Relaxed surfaces of RbV4O10 (Immm)

Miller indices refer to the conventional cell with roughly a = 11.3 Å, b = 3.6 Å, c = 15.4 Å. A slab's termination, or an adsorbate's site, needn't be the most stable one. Unless it was free, the lattice is the bulk crystal's, which may come from another functional.

A (001) slab (40 O, 4 Rb and 16 V atoms, net moment 4 μB), relaxed in r2SCAN with the first 18 atoms held:
60
Lattice="7.2018 0 0 0 11.0776 0 0 0 31.56" pbc="T T F"
V 0 1.677 12.43
V 3.601 1.677 12.43
V 0 9.4 12.43
V 3.601 9.4 12.43
O 0 1.58 14.022
O 3.601 1.58 14.022
O 0 9.498 14.022
O 3.601 9.498 14.022
Rb 1.8 0 15.78
Rb 5.401 0 15.78
O 0 1.58 17.538
O 3.601 1.58 17.538
O 0 9.498 17.538
O 3.601 9.498 17.538
V 0 1.677 19.13
V 3.601 1.677 19.13
V 0 9.4 19.13
V 3.601 9.4 19.13
Rb 0 5.539 8.273
O 1.751 3.824 9.646
O 5.45 3.824 9.646
O 1.751 7.254 9.646
O 5.45 7.254 9.646
V 1.798 3.83 11.238
V 5.404 3.83 11.238
V 1.798 7.247 11.238
V 5.404 7.247 11.238
O 3.601 3.535 11.744
O 1.8 5.539 11.726
O 5.402 5.539 11.726
O 3.601 7.543 11.744
O 0 0 11.844
O 3.601 0 11.848
O 0 3.546 11.784
O 0 7.532 11.784
O 1.798 1.983 11.938
O 5.404 1.983 11.938
O 1.798 9.095 11.938
O 5.404 9.095 11.938
O 1.798 1.983 19.622
O 5.404 1.983 19.622
O 1.798 9.095 19.622
O 5.404 9.095 19.622
O 0 0 19.716
O 3.601 0 19.712
O 0 3.546 19.776
O 3.601 3.535 19.816
O 1.8 5.539 19.834
O 5.402 5.539 19.834
O 0 7.532 19.776
O 3.601 7.543 19.816
V 1.798 3.83 20.322
V 5.404 3.83 20.322
V 1.798 7.247 20.322
V 5.404 7.247 20.322
O 1.751 3.824 21.914
O 5.45 3.824 21.914
O 1.751 7.254 21.914
O 5.45 7.254 21.914
Rb 0 5.539 23.287

A (001) slab (20 O, 2 Rb and 8 V atoms, net moment 2 μB), relaxed in r2SCAN with the first 10 atoms held:
30
Lattice="3.6009 0 0 0 11.0776 0 0 0 29.8023" pbc="T T F"
O 1.8 1.988 11.932
O 1.8 5.539 11.881
O 1.8 9.089 11.932
V 0 1.677 12.43
V 0 9.4 12.43
O 0 1.58 14.022
O 0 9.498 14.022
Rb 1.8 0 15.78
O 0 1.58 17.538
O 0 9.498 17.538
Rb 0 5.539 8.528
O 1.8 3.894 9.695
O 1.8 7.184 9.695
V 1.8 3.849 11.326
V 1.8 7.229 11.326
O 0 0 11.831
O 0 3.543 11.826
O 0 7.535 11.826
V 0 1.675 19.13
V 0 9.402 19.13
O 1.8 1.984 19.61
O 1.8 9.094 19.61
O 0 0 19.709
O 0 3.527 19.801
O 1.8 5.539 19.781
O 0 7.551 19.801
V 1.8 3.842 20.313
V 1.8 7.236 20.313
O 1.8 3.823 21.873
O 1.8 7.254 21.873
